Relaxed structures: P-3m1 MgCl2(0001) on F-43m CdSe(110)

12 cells of MgCl2(0001) on 5 of CdSe(110), with [1-210] along [1-11]; the film is strained by −0.4% and −2.4% in the plane and +2.2% along its normal. The learned potential PET-MAD placed the film on the substrate, for up to three pairs of terminations. DFT then relaxed up to 6 Å on each side of the interface, with the rest of the substrate held and the rest of the film rigid, and the same atoms of each slab alone.

The interface (55 Cd, 96 Cl, 48 Mg and 55 Se atoms), relaxed in r2SCAN+rVV10:
254
Lattice="-8.6421 6.1109 0 -4.3211 -12.2218 0 0 0 60.48" pbc="T T F"
Se -6.476 -10.529 7.42
Se -10.797 -4.418 7.42
Se -6.476 -4.418 7.42
Se -2.155 -4.418 7.42
Se -6.476 1.693 7.42
Cd -4.316 -11.743 8.152
Cd -8.637 -5.632 8.152
Cd -4.316 -5.632 8.152
Cd -8.637 0.479 8.152
Cd -4.316 0.479 8.152
Cd -6.477 -9.151 9.645
Cd -10.798 -3.04 9.645
Cd -6.477 -3.04 9.645
Cd -2.156 -3.04 9.645
Cd -6.477 3.071 9.645
Se -8.639 -7.624 9.814
Se -4.318 -7.624 9.814
Se -8.639 -1.513 9.814
Se -4.318 -1.513 9.814
Se -8.639 4.597 9.814
Se -6.477 -10.648 11.882
Se -10.798 -4.537 11.882
Se -6.477 -4.537 11.882
Se -2.156 -4.537 11.882
Se -6.477 1.574 11.882
Cd -4.316 -12.181 11.971
Cd -8.637 -6.07 11.971
Cd -4.316 -6.07 11.971
Cd -8.637 0.041 11.971
Cd -4.316 0.041 11.971
Cd -6.482 -9.166 14.077
Se -8.642 -7.639 14.077
Se -4.321 -7.639 14.077
Cd -10.803 -3.055 14.077
Cd -6.482 -3.055 14.077
Cd -2.16 -3.056 14.077
Se -8.642 -1.528 14.077
Se -4.321 -1.528 14.077
Cd -6.482 3.056 14.077
Se -8.642 4.583 14.077
Cd -8.642 -6.111 16.237
Cd -4.321 -6.111 16.237
Se -10.803 -4.583 16.237
Se -6.482 -4.583 16.237
Se -2.16 -4.583 16.237
Cd -8.642 0 16.237
Cd -4.321 0 16.237
Cd 0 0 16.237
Se -6.482 1.528 16.237
Se -2.16 1.528 16.237
Cd -6.482 -9.166 18.398
Se -8.642 -7.639 18.398
Se -4.321 -7.639 18.398
Cd -10.803 -3.055 18.398
Cd -6.482 -3.055 18.398
Cd -2.16 -3.056 18.398
Se -8.642 -1.528 18.398
Se -4.321 -1.528 18.398
Cd -6.482 3.056 18.398
Se -8.642 4.583 18.398
Cd -8.642 -6.111 20.558
Cd -4.321 -6.111 20.558
Se -10.803 -4.583 20.558
Se -6.482 -4.583 20.558
Se -2.16 -4.583 20.558
Cd -8.642 0 20.558
Cd -4.321 0 20.558
Cd 0 0 20.558
Se -6.482 1.528 20.558
Se -2.16 1.528 20.558
Cd -6.482 -9.166 22.719
Se -8.642 -7.639 22.719
Se -4.321 -7.639 22.719
Cd -10.803 -3.055 22.719
Cd -6.482 -3.055 22.719
Cd -2.16 -3.056 22.719
Se -8.642 -1.528 22.719
Se -4.321 -1.528 22.719
Cd -6.482 3.056 22.719
Se -8.642 4.583 22.719
Cd -4.309 -12.185 24.831
Cd -8.645 -6.062 24.822
Cd -4.321 -6.082 24.839
Cd -8.644 0.022 24.842
Cd -4.32 0.038 24.828
Se -6.476 -10.661 24.897
Se -2.159 -4.553 24.9
Se -10.802 -4.53 24.916
Se -6.479 -4.543 24.908
Se -6.485 1.559 24.898
Se -8.639 -7.629 26.966
Se -4.315 -7.617 27.009
Se -8.649 -1.506 27.016
Se -4.327 -1.535 26.968
Se -8.64 4.592 26.982
Cd -6.477 -9.153 27.105
Cd -6.496 -3.052 27.135
Cd -2.157 -3.051 27.113
Cd -6.476 3.063 27.11
Cd -10.802 -3.051 27.157
Cd -4.318 0.433 28.646
Cd -4.334 -11.775 28.674
Cd -8.635 -5.68 28.67
Cd -4.318 -5.639 28.692
Cd -8.641 0.479 28.695
Se -6.498 -10.532 29.326
Se -6.456 1.69 29.335
Se -10.801 -4.464 29.363
Se -6.492 -4.426 29.365
Se -2.161 -4.389 29.361
Cl -5.587 -10.754 32.65
Cl -8.51 -8.72 32.559
Cl -5.252 -7.19 32.58
Cl -11.397 -6.68 32.593
Cl -8.169 -5.158 32.575
Cl -4.88 -3.627 32.587
Cl -11.03 -3.088 32.65
Cl -1.649 -2.089 32.607
Cl -7.799 -1.579 32.57
Cl -4.542 -0.057 32.555
Cl -7.461 1.982 32.637
Cl -2.017 -5.676 32.651
Mg -6.944 -3.459 33.939
Mg -4.42 -9.05 34.028
Mg -7.313 -7.027 33.951
Mg -4.068 -5.494 33.999
Mg -10.194 -4.983 33.987
Mg -3.702 -1.927 33.967
Mg -9.824 -1.422 34.034
Mg -0.461 -0.405 34.024
Mg -6.592 0.106 33.967
Mg -3.343 1.639 33.959
Mg -9.476 2.149 34.028
Mg -6.228 3.671 33.974
Cl -5.753 -1.765 35.344
Cl -6.486 -8.881 35.369
Cl -3.241 -7.354 35.416
Cl -9.347 -6.863 35.359
Cl -6.124 -5.328 35.351
Cl -12.216 -4.823 35.408
Cl -2.879 -3.789 35.392
Cl -8.964 -3.301 35.376
Cl -2.529 -0.233 35.375
Cl -8.616 0.266 35.402
Cl -5.38 1.797 35.353
Cl -8.261 3.843 35.402
Cl -5.639 -10.772 38.482
Cl -8.52 -8.735 38.482
Cl -5.279 -7.207 38.482
Cl -11.401 -6.698 38.482
Cl -2.038 -5.68 38.482
Cl -8.16 -5.17 38.482
Cl -4.919 -3.643 38.482
Cl -11.04 -3.134 38.482
Cl -1.678 -2.115 38.482
Cl -7.8 -1.606 38.482
Cl -4.559 -0.078 38.482
Cl -7.44 1.959 38.482
Mg -4.442 -9.078 39.873
Mg -7.323 -7.041 39.873
Mg -4.082 -5.513 39.873
Mg -10.203 -5.004 39.873
Mg -6.963 -3.476 39.873
Mg -3.722 -1.948 39.873
Mg -9.843 -1.439 39.873
Mg -0.481 -0.421 39.873
Mg -6.603 0.088 39.873
Mg -3.362 1.616 39.873
Mg -9.483 2.126 39.873
Mg -6.242 3.653 39.873
Cl -6.486 -8.913 41.264
Cl -3.246 -7.385 41.264
Cl -9.367 -6.876 41.264
Cl -6.126 -5.348 41.264
Cl -12.248 -4.839 41.264
Cl -2.885 -3.82 41.264
Cl -9.007 -3.311 41.264
Cl -5.766 -1.783 41.264
Cl -2.525 -0.256 41.264
Cl -8.647 0.254 41.264
Cl -5.406 1.781 41.264
Cl -8.287 3.818 41.264
Cl -5.639 -10.772 44.454
Cl -8.52 -8.735 44.454
Cl -5.279 -7.207 44.454
Cl -11.401 -6.698 44.454
Cl -2.038 -5.68 44.454
Cl -8.16 -5.17 44.454
Cl -4.919 -3.643 44.454
Cl -11.04 -3.134 44.454
Cl -1.678 -2.115 44.454
Cl -7.8 -1.606 44.454
Cl -4.559 -0.078 44.454
Cl -7.44 1.959 44.454
Mg -4.442 -9.078 45.846
Mg -7.323 -7.041 45.846
Mg -4.082 -5.513 45.846
Mg -10.203 -5.004 45.846
Mg -6.963 -3.476 45.846
Mg -3.722 -1.948 45.846
Mg -9.843 -1.439 45.846
Mg -0.481 -0.421 45.846
Mg -6.603 0.088 45.846
Mg -3.362 1.616 45.846
Mg -9.483 2.126 45.846
Mg -6.242 3.653 45.846
Cl -6.486 -8.913 47.236
Cl -3.246 -7.385 47.236
Cl -9.367 -6.876 47.236
Cl -6.126 -5.348 47.236
Cl -12.248 -4.839 47.236
Cl -2.885 -3.82 47.236
Cl -9.007 -3.311 47.236
Cl -5.766 -1.783 47.236
Cl -2.525 -0.256 47.236
Cl -8.647 0.254 47.236
Cl -5.406 1.781 47.236
Cl -8.287 3.818 47.236
Cl -5.65 -10.799 50.316
Cl -8.531 -8.761 50.316
Cl -5.29 -7.234 50.316
Cl -11.412 -6.724 50.316
Cl -2.049 -5.706 50.316
Cl -8.171 -5.197 50.316
Cl -4.93 -3.669 50.316
Cl -11.051 -3.16 50.316
Cl -1.689 -2.141 50.316
Cl -7.811 -1.632 50.316
Cl -4.57 -0.104 50.316
Cl -7.451 1.933 50.316
Mg -4.455 -9.105 51.697
Mg -7.335 -7.068 51.697
Mg -4.094 -5.54 51.697
Mg -10.216 -5.031 51.697
Mg -6.975 -3.503 51.697
Mg -3.734 -1.976 51.697
Mg -9.856 -1.466 51.697
Mg -0.493 -0.448 51.697
Mg -6.615 0.061 51.697
Mg -3.374 1.589 51.697
Mg -9.496 2.098 51.697
Mg -6.255 3.626 51.697
Cl -6.496 -8.938 53.092
Cl -3.255 -7.411 53.092
Cl -9.377 -6.901 53.092
Cl -6.136 -5.374 53.092
Cl -12.257 -4.864 53.092
Cl -2.895 -3.846 53.092
Cl -9.016 -3.337 53.092
Cl -5.776 -1.809 53.092
Cl -2.535 -0.281 53.092
Cl -8.656 0.228 53.092
Cl -5.415 1.756 53.092
Cl -8.296 3.793 53.092

The strained slab of P-3m1 MgCl2(0001) alone (96 Cl and 48 Mg atoms), relaxed in r2SCAN+rVV10:
144
Lattice="-8.6421 6.1109 0 -4.3211 -12.2218 0 0 0 33.6" pbc="T T F"
Cl -5.617 -10.736 6.559
Cl -8.497 -8.699 6.559
Cl -5.256 -7.172 6.559
Cl -11.378 -6.662 6.559
Cl -2.016 -5.644 6.559
Cl -8.137 -5.135 6.559
Cl -4.896 -3.607 6.559
Cl -11.018 -3.098 6.559
Cl -1.655 -2.079 6.559
Cl -7.777 -1.57 6.559
Cl -4.536 -0.042 6.559
Cl -7.417 1.995 6.559
Mg -4.419 -9.041 7.953
Mg -7.3 -7.004 7.953
Mg -4.059 -5.476 7.953
Mg -10.181 -4.967 7.953
Mg -6.94 -3.439 7.953
Mg -3.699 -1.911 7.953
Mg -9.821 -1.402 7.953
Mg -0.458 -0.384 7.953
Mg -6.58 0.126 7.953
Mg -3.339 1.653 7.953
Mg -9.461 2.163 7.953
Mg -6.22 3.69 7.953
Cl -6.462 -8.876 9.337
Cl -3.221 -7.348 9.337
Cl -9.342 -6.839 9.337
Cl -6.102 -5.311 9.337
Cl -12.223 -4.802 9.337
Cl -2.861 -3.784 9.337
Cl -8.982 -3.274 9.337
Cl -5.742 -1.747 9.337
Cl -2.501 -0.219 9.337
Cl -8.622 0.29 9.337
Cl -5.382 1.818 9.337
Cl -8.262 3.855 9.337
Cl -5.633 -10.767 12.431
Cl -8.514 -8.73 12.431
Cl -5.273 -7.202 12.431
Cl -11.395 -6.693 12.431
Cl -2.032 -5.674 12.431
Cl -8.154 -5.165 12.431
Cl -4.913 -3.637 12.431
Cl -11.035 -3.128 12.431
Cl -1.672 -2.11 12.431
Cl -7.794 -1.6 12.431
Cl -4.553 -0.072 12.431
Cl -7.434 1.964 12.431
Mg -4.436 -9.072 13.822
Mg -7.317 -7.035 13.822
Mg -4.076 -5.508 13.822
Mg -10.197 -4.998 13.822
Mg -6.957 -3.471 13.822
Mg -3.716 -1.943 13.822
Mg -9.837 -1.434 13.822
Mg -0.475 -0.415 13.822
Mg -6.597 0.094 13.822
Mg -3.356 1.622 13.822
Mg -9.477 2.131 13.822
Mg -6.237 3.659 13.822
Cl -6.481 -8.907 15.213
Cl -3.24 -7.38 15.213
Cl -9.361 -6.87 15.213
Cl -6.12 -5.342 15.213
Cl -12.242 -4.833 15.213
Cl -2.88 -3.815 15.213
Cl -9.001 -3.305 15.213
Cl -5.76 -1.778 15.213
Cl -2.519 -0.25 15.213
Cl -8.641 0.259 15.213
Cl -5.4 1.787 15.213
Cl -8.281 3.824 15.213
Cl -5.633 -10.767 18.403
Cl -8.514 -8.73 18.403
Cl -5.273 -7.202 18.403
Cl -11.395 -6.693 18.403
Cl -2.032 -5.674 18.403
Cl -8.154 -5.165 18.403
Cl -4.913 -3.637 18.403
Cl -11.035 -3.128 18.403
Cl -1.672 -2.11 18.403
Cl -7.794 -1.6 18.403
Cl -4.553 -0.072 18.403
Cl -7.434 1.964 18.403
Mg -4.436 -9.072 19.794
Mg -7.317 -7.035 19.794
Mg -4.076 -5.508 19.794
Mg -10.197 -4.998 19.794
Mg -6.957 -3.471 19.794
Mg -3.716 -1.943 19.794
Mg -9.837 -1.434 19.794
Mg -0.475 -0.415 19.794
Mg -6.597 0.094 19.794
Mg -3.356 1.622 19.794
Mg -9.477 2.131 19.794
Mg -6.237 3.659 19.794
Cl -6.481 -8.907 21.185
Cl -3.24 -7.38 21.185
Cl -9.361 -6.87 21.185
Cl -6.12 -5.342 21.185
Cl -12.242 -4.833 21.185
Cl -2.88 -3.815 21.185
Cl -9.001 -3.305 21.185
Cl -5.76 -1.778 21.185
Cl -2.519 -0.25 21.185
Cl -8.641 0.259 21.185
Cl -5.4 1.787 21.185
Cl -8.281 3.824 21.185
Cl -5.644 -10.793 24.265
Cl -8.525 -8.756 24.265
Cl -5.284 -7.228 24.265
Cl -11.406 -6.719 24.265
Cl -2.043 -5.7 24.265
Cl -8.165 -5.191 24.265
Cl -4.924 -3.664 24.265
Cl -11.046 -3.154 24.265
Cl -1.683 -2.136 24.265
Cl -7.805 -1.627 24.265
Cl -4.564 -0.099 24.265
Cl -7.445 1.938 24.265
Mg -4.449 -9.1 25.645
Mg -7.329 -7.063 25.645
Mg -4.088 -5.535 25.645
Mg -10.21 -5.026 25.645
Mg -6.969 -3.498 25.645
Mg -3.728 -1.97 25.645
Mg -9.85 -1.461 25.645
Mg -0.488 -0.442 25.645
Mg -6.609 0.067 25.645
Mg -3.368 1.595 25.645
Mg -9.49 2.104 25.645
Mg -6.249 3.631 25.645
Cl -6.49 -8.933 27.041
Cl -3.249 -7.405 27.041
Cl -9.371 -6.896 27.041
Cl -6.13 -5.368 27.041
Cl -12.251 -4.859 27.041
Cl -2.889 -3.841 27.041
Cl -9.011 -3.331 27.041
Cl -5.77 -1.804 27.041
Cl -2.529 -0.276 27.041
Cl -8.65 0.233 27.041
Cl -5.41 1.761 27.041
Cl -8.29 3.798 27.041
